Relaxed structures from a DFT study of an interstitial N2 molecule in amorphous In-Ga-Zn oxide (In:Ga:Zn = 1:4:1)

They can include metastable forms and reference structures, such as a clean host or a free molecule. Learned potentials proposed many of the starting structures, and made any amorphous part.

A periodic cell (Ga48In12N2O102Zn12), relaxed in r2SCAN:
176
Lattice="12.9534 0 0 0 12.9534 0 0 0 12.9534" pbc="T T T"
O 11.592 9.461 0.085
O 3.651 12.046 0.054
O 4.699 5.426 0.156
O 1.823 9.139 0.348
Ga 0.298 10.195 0.396
O 8.78 9.139 0.504
N 12.92 7.389 0.737
O 9.962 6.566 0.783
O 2.647 3.437 0.915
Ga 2.89 5.353 1.115
O 7.357 6.397 1.371
Zn 10.452 8.449 1.388
Zn 7.299 9.998 1.483
O 1.265 0.243 1.59
In 7.202 1.781 1.649
O 5.883 3.376 1.736
O 10.234 3.672 1.716
Zn 5.484 6.742 1.733
Ga 9.671 12.441 1.668
N 12.778 7.285 1.82
O 9.179 1.262 1.932
In 12.389 4.579 1.992
Zn 2.882 8.652 2.021
In 2.882 11.921 1.953
O 3.6 6.804 2.117
O 11.375 0.051 2.173
O 12.715 2.57 2.214
O 0.645 10.766 2.168
O 1.416 5.285 2.423
O 8.263 11.501 2.374
Ga 10.912 1.976 2.489
In 1.864 2.11 2.467
O 3.832 10.244 2.47
In 9.229 5.422 2.577
O 3.601 0.79 2.811
O 6.352 8.882 2.802
Ga 12.918 12.402 2.991
O 11.157 9.009 3.056
O 6.572 0.78 3.411
Zn 6.095 4.375 3.408
O 11.255 5.534 3.467
O 1.652 8.163 3.461
O 8.932 7.296 3.573
Ga 1.88 6.393 3.824
In 0.089 9.423 3.814
Ga 4.908 1.417 3.899
O 7.995 4.129 3.88
Ga 7.164 7.623 3.869
Ga 7.66 12.281 3.932
O 5.87 6.281 3.965
Zn 4.969 9.838 3.951
O 1.044 0.518 4.098
O 4.734 3.214 4.214
O 11.152 2.006 4.336
O 1.703 3.111 4.322
Ga 10.034 8.52 4.409
O 12.28 11.357 4.455
O 3.247 5.622 4.836
O 6.536 11.123 4.838
Zn 0.103 2.1 4.867
O 9.106 12.747 4.966
Ga 3.196 3.793 5.062
Ga 11.83 6.035 5.111
O 9.187 9.994 5.053
Zn 2.551 12.819 5.136
O 4.082 8.444 5.179
O 3.558 11.102 5.272
O 0.714 6.229 5.358
Ga 4.638 6.71 5.376
O 4.354 0.806 5.6
Ga 10.128 1.247 5.615
O 11.221 7.737 5.6
Ga 8.026 3.814 5.715
O 7.237 8.132 5.668
O 1.009 9.651 5.795
Ga 2.857 9.543 6.056
Ga 7.505 9.923 6.079
Ga 0.084 11.263 6.145
Ga 9.973 11.395 6.119
O 11.375 4.878 6.438
In 5.192 11.896 6.403
O 9.185 2.524 6.496
O 8.48 5.424 6.493
O 6.612 2.921 6.558
O 1.353 12.473 6.668
O 12.694 2.074 6.799
O 3.516 3.259 6.788
O 10.827 0.043 6.85
Ga 5.029 2.05 6.938
O 5.409 6.032 6.909
O 11.501 10.558 6.902
O 5.898 10.044 7.101
Ga 1.296 6.166 7.152
O 8.619 10.85 7.326
In 7.22 6.864 7.363
O 6.349 0.428 7.469
In 11.676 8.66 7.523
Ga 12.285 3.698 7.557
O 1.028 4.419 7.716
O 2.991 6.455 7.698
Ga 0.668 0.772 7.796
In 9.998 5.574 7.932
O 2.908 9.388 7.907
In 7.877 1.774 8.056
O 0.165 7.283 8.117
Ga 2.395 3.289 8.306
O 4.219 11.978 8.265
O 10.123 7.645 8.38
Ga 4.493 5.431 8.483
O 4.424 1.695 8.693
Ga 10.946 0.135 8.788
O 7.272 8.44 8.78
O 12.742 12.474 8.825
Ga 6.12 9.861 8.888
O 9.076 0.172 8.991
O 1.486 1.862 8.983
O 5.978 4.227 8.995
O 11.285 4.322 8.983
Zn 3.319 7.84 9.065
Ga 3.286 10.7 9.102
Ga 8.514 11.367 9.095
Ga 5.496 0.082 9.21
O 8.265 6.119 9.159
O 8.625 3.341 9.271
O 11.421 1.798 9.522
O 3.475 4.16 9.463
O 6.751 11.472 9.597
Ga 8.844 7.989 9.737
O 12.43 9.524 9.657
O 4.743 6.71 9.834
Ga 4.971 2.958 9.914
Ga 7.503 4.666 9.949
Ga 0.189 7.848 9.913
O 6.628 1.565 10.031
Ga 10.276 3.152 10.095
O 4.689 9.657 10.079
O 9.073 9.896 10.133
Ga 12.936 11.237 10.246
O 2.038 11.411 10.213
O 1.927 8.058 10.423
O 10.995 11.907 10.493
Zn 0.243 2.083 10.575
O 12.387 6.509 10.933
O 4.666 12.713 10.864
O 1.268 3.678 11.211
O 9.932 4.443 11.427
O 9.494 7.38 11.391
Ga 2.881 12.582 11.385
O 9.419 1.687 11.506
O 6.664 5.067 11.53
Ga 7.568 1.472 11.582
Ga 5.354 6.468 11.572
Ga 10.677 0.335 11.709
O 4.587 2.918 11.746
O 2.007 1.19 11.752
Ga 0.576 5.26 11.778
O 6.734 7.823 11.793
Ga 5.477 9.216 11.777
In 10.041 10.193 11.898
Ga 10.765 6.027 12.02
O 12.063 1.437 12.115
Ga 2.732 2.888 12.1
Ga 2.45 7.882 12.146
O 0.312 11.553 12.104
O 4.257 7.978 12.367
Ga 5.442 12.192 12.474
O 2.025 6.113 12.563
O 7.535 2.933 12.757
O 6.141 10.533 12.83
O 9.816 12.072 12.847
Zn 0.439 0.424 12.905
O 6.765 0.42 12.927
Zn 9.528 3.298 12.926
Ga 5.854 3.943 12.89
O 12.156 4.991 12.947
Ga 8.241 7.367 12.93

A periodic cell (Ga48In12N2O102Zn12), relaxed in HSE06:
176
Lattice="12.9534 0 0 0 12.9534 0 0 0 12.9534" pbc="T T T"
O 12.16 4.997 0.011
O 3.666 12.063 0.048
O 11.584 9.466 0.077
O 4.702 5.423 0.156
O 1.814 9.133 0.34
Ga 0.293 10.191 0.384
O 8.783 9.138 0.503
N 12.918 7.394 0.722
O 9.959 6.564 0.79
O 2.643 3.439 0.92
Ga 2.881 5.358 1.118
O 7.358 6.409 1.378
Zn 10.457 8.453 1.391
Zn 7.309 10.007 1.488
O 1.275 0.249 1.586
In 7.194 1.764 1.629
O 5.908 3.374 1.728
O 10.231 3.677 1.728
Zn 5.479 6.734 1.718
Ga 9.677 12.46 1.669
N 12.775 7.279 1.796
O 9.174 1.277 1.921
In 2.906 11.954 1.94
In 12.39 4.576 1.999
Zn 2.865 8.662 2.021
O 3.597 6.81 2.1
O 0.624 10.774 2.147
O 11.37 0.069 2.194
O 12.713 2.579 2.243
O 1.409 5.288 2.425
O 8.275 11.518 2.376
Ga 10.906 1.988 2.507
In 1.862 2.11 2.465
O 3.789 10.266 2.496
In 9.245 5.428 2.592
O 3.608 0.807 2.8
O 6.364 8.906 2.821
Ga 12.924 12.408 2.981
O 11.176 8.974 3.074
O 6.572 0.778 3.395
Zn 6.119 4.368 3.409
O 1.627 8.15 3.446
O 11.265 5.533 3.469
O 8.93 7.297 3.577
Ga 1.864 6.391 3.829
In 0.102 9.442 3.791
Ga 4.915 1.42 3.894
O 8.01 4.153 3.903
Ga 7.163 7.628 3.87
Zn 4.963 9.846 3.948
Ga 7.668 12.289 3.935
O 5.869 6.288 3.962
O 1.058 0.509 4.091
O 4.747 3.214 4.212
O 11.143 2.004 4.349
O 1.72 3.099 4.312
Ga 10.036 8.514 4.418
O 12.3 11.355 4.441
O 3.241 5.623 4.83
O 6.551 11.137 4.849
Zn 0.106 2.089 4.856
Ga 3.205 3.793 5.048
O 9.108 12.742 4.978
Ga 11.823 6.039 5.114
O 9.198 9.994 5.056
O 4.08 8.446 5.178
Zn 2.56 12.821 5.157
O 3.578 11.111 5.295
O 0.705 6.231 5.363
Ga 4.634 6.713 5.365
O 4.374 0.806 5.593
Ga 10.127 1.238 5.626
O 11.187 7.717 5.629
Ga 8.029 3.813 5.731
O 7.254 8.134 5.671
O 1.036 9.665 5.763
Ga 2.872 9.553 6.062
Ga 7.516 9.926 6.075
Ga 0.095 11.252 6.127
Ga 9.978 11.39 6.128
O 11.362 4.883 6.434
In 5.21 11.898 6.408
O 9.17 2.506 6.501
O 8.467 5.419 6.517
O 6.612 2.921 6.569
O 1.333 12.482 6.665
O 12.688 2.079 6.794
O 3.502 3.243 6.771
O 10.828 0.034 6.859
Ga 5.028 2.051 6.935
O 5.394 6.068 6.918
O 11.517 10.541 6.88
O 5.92 10.053 7.102
Ga 1.278 6.168 7.158
O 8.641 10.827 7.337
In 7.213 6.871 7.36
O 6.356 0.428 7.469
Ga 12.267 3.7 7.544
In 11.658 8.66 7.533
O 1.006 4.423 7.713
O 2.971 6.446 7.705
Ga 0.65 0.775 7.794
In 9.995 5.591 7.925
O 2.922 9.395 7.91
In 7.872 1.769 8.062
O 0.155 7.296 8.118
Ga 2.38 3.295 8.283
O 4.241 11.97 8.265
O 10.133 7.64 8.408
Ga 4.482 5.441 8.486
O 4.433 1.691 8.685
Ga 10.941 0.142 8.796
O 7.277 8.433 8.786
O 12.738 12.485 8.838
Ga 6.134 9.861 8.885
O 9.075 0.165 8.982
O 1.476 1.871 8.966
O 5.958 4.234 8.994
O 11.249 4.314 8.958
O 8.26 6.114 9.149
Zn 3.294 7.834 9.065
Ga 3.305 10.701 9.106
Ga 8.527 11.358 9.099
Ga 5.508 0.083 9.206
O 8.6 3.323 9.298
O 3.465 4.152 9.438
O 11.411 1.804 9.529
O 6.767 11.466 9.591
Ga 8.841 7.982 9.749
O 12.436 9.523 9.656
O 4.723 6.705 9.843
Ga 4.954 2.961 9.903
Ga 7.485 4.668 9.933
Ga 0.176 7.842 9.917
O 6.624 1.558 10.03
Ga 10.263 3.155 10.091
O 4.708 9.662 10.078
O 9.078 9.892 10.153
Ga 12.934 11.234 10.238
O 2.055 11.416 10.21
O 1.911 8.046 10.43
O 10.987 11.911 10.489
Zn 0.245 2.088 10.573
O 12.383 6.501 10.941
O 4.68 12.701 10.857
O 1.266 3.68 11.226
O 9.961 4.421 11.442
O 9.473 7.349 11.398
Ga 2.9 12.586 11.372
O 9.417 1.672 11.513
O 6.653 5.059 11.519
Ga 7.57 1.474 11.572
Ga 5.351 6.464 11.571
Ga 10.682 0.335 11.706
O 2.026 1.188 11.747
O 4.576 2.93 11.735
Ga 0.572 5.259 11.789
O 6.725 7.816 11.806
Ga 5.477 9.208 11.774
In 10.03 10.204 11.915
Ga 10.76 6.016 12.032
O 12.078 1.418 12.109
Ga 2.728 2.89 12.107
Ga 2.45 7.877 12.145
O 0.313 11.538 12.088
O 4.253 7.977 12.356
Ga 5.454 12.186 12.464
O 2.021 6.112 12.566
O 7.529 2.926 12.748
O 6.132 10.526 12.829
Zn 0.464 0.405 12.884
O 6.769 0.417 12.915
Zn 9.522 3.286 12.934
Ga 5.852 3.94 12.883
Ga 8.241 7.365 12.938
O 9.841 12.073 12.857
